Relaxed surfaces of Dy2CrO6 (C2/c)

Miller indices refer to the conventional cell with roughly a = 13.3 Å, b = 4.3 Å, c = 8.1 Å, beta = 108.5°. A slab's termination, or an adsorbate's site, needn't be the most stable one. Unless it was free, the lattice is the bulk crystal's, which may come from another functional.

A (310) slab with H added as an adsorbate (6 Cr, 12 Dy, 1 H and 36 O atoms, net moment 1 μB), relaxed in r2SCAN with the first 17 atoms held:
55
Lattice="8.0767 0 0 2.0989 9.0178 0 0 0 24.2976" pbc="T T F"
O 8.157 8.316 6.279
O 3.753 8.639 6.908
O 5.332 6.388 6.968
O 6.123 2.458 7.106
O 2.713 6.164 7.07
O 2.073 2.331 7.529
Cr 3.967 7.142 7.495
Cr 8.109 7.698 7.731
O 8.082 6.036 7.763
Dy 8.072 1.575 7.901
Dy 4.177 1.729 7.955
Dy 6.174 4.492 8.046
Dy 1.981 4.403 8.281
O 6.78 8.327 8.518
O 9.417 8.307 8.586
O 4.128 3.804 8.795
O 8.055 3.601 8.896
O 4.057 7.241 9.159
O 6.038 1.912 9.5
O 3.375 0.749 10.029
O 0.693 0.789 9.993
O 6.095 5.295 10.138
O 2.052 5.46 10.245
O 2.088 3.098 10.508
Cr 2.039 1.477 10.686
Dy 2.114 7.577 10.742
Dy 6.052 7.473 10.767
Dy 4.084 4.64 10.992
Dy 8.085 4.568 11.041
Cr 6.027 1.664 11.097
O 5.985 0.058 11.308
O 8.113 6.698 11.531
O 4.074 6.788 11.696
O 7.373 2.346 11.785
O 4.693 2.382 11.753
O 2.001 1.23 12.3
O 6.172 4.83 12.74
O 2.121 8.506 12.904
O 6.028 8.296 12.983
O 8.842 3.847 13.24
O 3.41 3.797 13.311
Dy 8.186 7.763 13.491
Dy 3.838 1.339 13.769
Dy 3.988 7.593 13.756
Dy 8.127 1.53 13.857
Cr 2.084 4.425 14.102
O 2.121 6.085 14.094
O 5.976 0.835 14.252
Cr 6.298 5.034 14.372
O 1.95 0.61 14.7
O 7.484 6.089 14.811
O 4.899 5.732 14.898
O 6.739 3.408 15.063
O 2.039 3.791 15.549
H 6.074 2.99 15.627

A (310) slab with H added as an adsorbate (6 Cr, 12 Dy, 1 H and 36 O atoms, net moment 1 μB), relaxed in r2SCAN with the first 17 atoms held:
55
Lattice="8.0767 0 0 2.0989 9.0178 0 0 0 24.2976" pbc="T T F"
O 8.157 8.316 6.279
O 3.753 8.639 6.908
O 5.332 6.388 6.968
O 6.123 2.458 7.106
O 2.713 6.164 7.07
O 2.073 2.331 7.529
Cr 3.967 7.142 7.495
Cr 8.109 7.698 7.731
O 8.082 6.036 7.763
Dy 8.072 1.575 7.901
Dy 4.177 1.729 7.955
Dy 6.174 4.492 8.046
Dy 1.981 4.403 8.281
O 6.78 8.327 8.518
O 9.417 8.307 8.586
O 4.128 3.804 8.795
O 8.055 3.601 8.896
O 4.051 7.247 9.156
O 6.032 1.93 9.513
O 3.37 0.747 10.022
O 0.694 0.784 10.007
O 6.094 5.313 10.104
O 2.058 5.421 10.267
O 2.077 3.053 10.526
Cr 2.041 1.447 10.702
Dy 2.098 7.547 10.735
Dy 6.058 7.463 10.772
Dy 4.12 4.646 11.023
Cr 6.019 1.641 11.104
Dy 8.041 4.557 11.055
O 5.974 0.037 11.289
O 8.117 6.684 11.51
O 4.064 6.807 11.673
O 4.689 2.339 11.783
O 7.364 2.306 11.808
O 2.031 1.149 12.293
O 6.124 4.886 12.645
O 2.095 8.499 12.895
O 6.032 8.29 12.994
O 3.394 3.797 13.278
O 8.826 3.818 13.256
Dy 8.173 7.677 13.507
Dy 3.979 7.637 13.713
Dy 3.891 1.336 13.836
Dy 8.031 1.507 13.91
O 2.103 6.079 14.049
Cr 2.076 4.417 14.08
O 5.971 0.699 14.297
Cr 6.35 4.88 14.34
O 1.938 0.631 14.699
O 6.5 3.314 14.809
O 7.501 5.961 14.819
O 4.81 5.758 14.925
O 2.085 3.819 15.548
H 4.519 5.468 15.797

A (310) slab with H added as an adsorbate (6 Cr, 12 Dy, 1 H and 36 O atoms, net moment 1 μB), relaxed in r2SCAN with the first 17 atoms held:
55
Lattice="8.0767 0 0 2.0989 9.0178 0 0 0 24.2976" pbc="T T F"
O 8.157 8.316 6.279
O 3.753 8.639 6.908
O 5.332 6.388 6.968
O 6.123 2.458 7.106
O 2.713 6.164 7.07
O 2.073 2.331 7.529
Cr 3.967 7.142 7.495
Cr 8.109 7.698 7.731
O 8.082 6.036 7.763
Dy 8.072 1.575 7.901
Dy 4.177 1.729 7.955
Dy 6.174 4.492 8.046
Dy 1.981 4.403 8.281
O 6.78 8.327 8.518
O 9.417 8.307 8.586
O 4.128 3.804 8.795
O 8.055 3.601 8.896
O 4.045 7.238 9.159
O 6.05 1.772 9.418
O 3.346 0.722 10.092
O 0.701 0.771 10.063
O 6.104 5.312 10.119
O 2.055 5.422 10.263
O 2.073 3.033 10.54
Dy 2.058 7.558 10.743
Cr 2.032 1.434 10.772
Dy 6.107 7.478 10.783
Dy 8.065 4.519 11.028
Dy 4.113 4.631 10.977
Cr 6.025 1.626 11.056
O 8.066 8.982 11.28
O 8.126 6.631 11.587
O 4.673 2.414 11.746
O 4.063 6.817 11.696
O 7.374 2.385 11.792
O 2.005 1.176 12.393
O 6.1 4.949 12.685
O 2.13 8.546 12.978
O 6.024 8.339 13.054
O 8.84 3.876 13.243
O 3.394 3.839 13.341
Dy 8.191 7.732 13.493
Dy 4.014 1.471 13.688
Dy 3.998 7.59 13.689
Dy 7.957 1.647 13.791
Cr 2.061 4.452 14.122
O 2.101 6.114 14.116
O 5.991 0.83 14.234
Cr 6.202 5.017 14.329
O 7.458 5.99 14.756
O 1.966 0.752 14.875
O 6.429 3.491 14.873
O 4.842 5.773 14.882
O 1.986 3.806 15.569
H 1.997 0.839 15.834

A (310) slab (6 Cr, 12 Dy and 36 O atoms), relaxed in r2SCAN with the first 17 atoms held:
54
Lattice="8.0767 0 0 2.0989 9.0178 0 0 0 24.2976" pbc="T T F"
O 8.157 8.316 6.279
O 3.753 8.639 6.908
O 5.332 6.388 6.968
O 6.123 2.458 7.106
O 2.713 6.164 7.07
O 2.073 2.331 7.529
Cr 3.967 7.142 7.495
Cr 8.109 7.698 7.731
O 8.082 6.036 7.763
Dy 8.072 1.575 7.901
Dy 4.177 1.729 7.955
Dy 6.174 4.492 8.046
Dy 1.981 4.403 8.281
O 6.78 8.327 8.518
O 9.417 8.307 8.586
O 4.128 3.804 8.795
O 8.055 3.601 8.896
O 4.048 7.244 9.157
O 6.032 1.917 9.508
O 3.373 0.744 10.027
O 0.699 0.784 10.007
O 6.094 5.312 10.108
O 2.052 5.43 10.264
O 2.084 3.059 10.499
Cr 2.045 1.454 10.696
Dy 2.103 7.555 10.749
Dy 6.056 7.466 10.783
Dy 4.105 4.649 11.01
Dy 8.059 4.56 11.044
Cr 6.017 1.644 11.101
O 5.978 0.039 11.296
O 8.109 6.684 11.529
O 4.068 6.802 11.686
O 7.364 2.313 11.788
O 4.689 2.354 11.77
O 2.029 1.183 12.29
O 6.112 4.868 12.638
O 2.108 8.511 12.898
O 6.034 8.308 13
O 8.822 3.807 13.208
O 3.381 3.783 13.285
Dy 8.18 7.709 13.511
Dy 3.988 7.619 13.748
Dy 3.884 1.365 13.842
Dy 8.069 1.519 13.894
O 2.08 6.077 14.031
Cr 2.05 4.416 14.066
O 5.991 0.762 14.266
Cr 6.195 4.969 14.299
O 1.941 0.635 14.69
O 7.45 5.948 14.722
O 4.83 5.724 14.827
O 6.41 3.471 14.885
O 1.995 3.803 15.519
